Relaxed point defects in ZrMg3Li2O6 (Fddd)

Each is one defect in a periodic cell, named by the atoms that it adds and removes. Nearby atoms may have rearranged, and its site needn't be the most stable one. Unless it was free, the lattice is the bulk crystal's, which may come from another functional.

One O vacancy (Li16Mg24O47Zr8), relaxed in HSE06:
95
Lattice="0 -4.2442 -9.0616 6.0361 -12.7325 -9.0616 -6.0361 -12.7325 -9.0616" pbc="T T T"
O 0.758 -26.545 -24.928
Mg -0.769 -26.53 -23.441
Li 0.748 -24.318 -22.015
O -2.287 -22.362 -21.856
O -0.729 -24.435 -20.414
Mg -0.749 -22.277 -20.392
Zr 2.274 -22.276 -20.39
O -3.746 -20.189 -20.376
O 2.264 -20.176 -20.389
Mg 0.767 -24.403 -18.905
O 0.788 -22.36 -18.933
O -2.284 -22.212 -18.926
Mg -2.252 -20.164 -18.898
Mg 3.769 -20.16 -18.889
O -2.228 -18.116 -18.929
O 3.782 -18.123 -18.905
Li 0.755 -20.161 -18.789
Li -0.752 -22.285 -17.47
Li -3.767 -18.033 -17.46
Li 2.257 -18.043 -17.458
Mg -0.75 -18.037 -17.355
O 2.296 -20.243 -17.32
O -0.783 -20.08 -17.327
O -0.72 -15.992 -17.326
O 5.316 -15.994 -17.331
Zr -2.263 -20.154 -15.863
Mg 0.757 -20.164 -15.859
O -2.26 -18.053 -15.864
O 3.772 -18.055 -15.861
O 0.759 -18.017 -15.863
Zr -5.28 -15.914 -15.86
Mg -2.259 -15.917 -15.868
Zr 0.757 -15.914 -15.862
Mg 3.772 -15.914 -15.866
O 0.757 -13.81 -15.861
O -0.784 -20.231 -14.405
O 2.299 -20.075 -14.396
Mg -3.772 -18.031 -14.366
Mg 2.271 -18.031 -14.371
O -3.792 -15.99 -14.407
O 2.234 -15.991 -14.398
O 5.302 -15.85 -14.415
O -0.718 -15.837 -14.398
Mg -0.744 -13.791 -14.369
O -0.78 -11.748 -14.396
Li -0.76 -18.027 -14.266
Li -3.699 -13.807 -14.315
Li 2.262 -13.792 -14.258
Li -2.26 -15.911 -12.932
Li 3.786 -15.907 -12.931
Li 0.757 -11.673 -12.932
O 0.791 -17.962 -12.797
Mg 0.76 -15.915 -12.822
O 0.732 -13.871 -12.794
O -2.218 -13.715 -12.8
O 3.811 -13.713 -12.784
Mg -2.262 -11.67 -12.819
Mg 3.779 -11.671 -12.825
O -2.288 -9.624 -12.793
O -0.745 -15.896 -11.33
Mg -3.762 -13.796 -11.323
Zr -0.749 -13.791 -11.33
Mg 2.26 -13.793 -11.322
Zr 5.264 -13.785 -11.304
O -0.745 -11.688 -11.333
O 2.273 -11.654 -11.327
O -3.751 -11.642 -11.32
Mg -0.747 -9.54 -11.329
Zr 2.268 -9.546 -11.331
O -5.318 -13.711 -9.87
O 0.725 -13.712 -9.864
O 0.79 -9.627 -9.866
O -2.29 -9.468 -9.861
Mg 0.757 -11.668 -9.84
Li -2.261 -11.666 -9.731
Li 3.756 -11.659 -9.707
Li 0.756 -7.422 -9.732
Li -0.749 -9.547 -8.403
O -3.8 -11.593 -8.266
O 2.236 -11.588 -8.263
Mg -3.77 -9.55 -8.293
Mg 2.264 -9.545 -8.291
O 2.297 -7.505 -8.264
O -0.783 -7.346 -8.258
Mg -0.757 -5.302 -8.28
O -2.264 -9.53 -6.792
O 3.771 -9.528 -6.798
Zr -2.259 -7.421 -6.796
Mg 0.757 -7.423 -6.798
O 0.76 -5.285 -6.801
O 2.297 -7.344 -5.334
Li -0.75 -5.287 -5.188
O 0.791 -5.206 -3.73
Mg 0.759 -3.143 -3.746
O -0.761 -3.157 -2.249
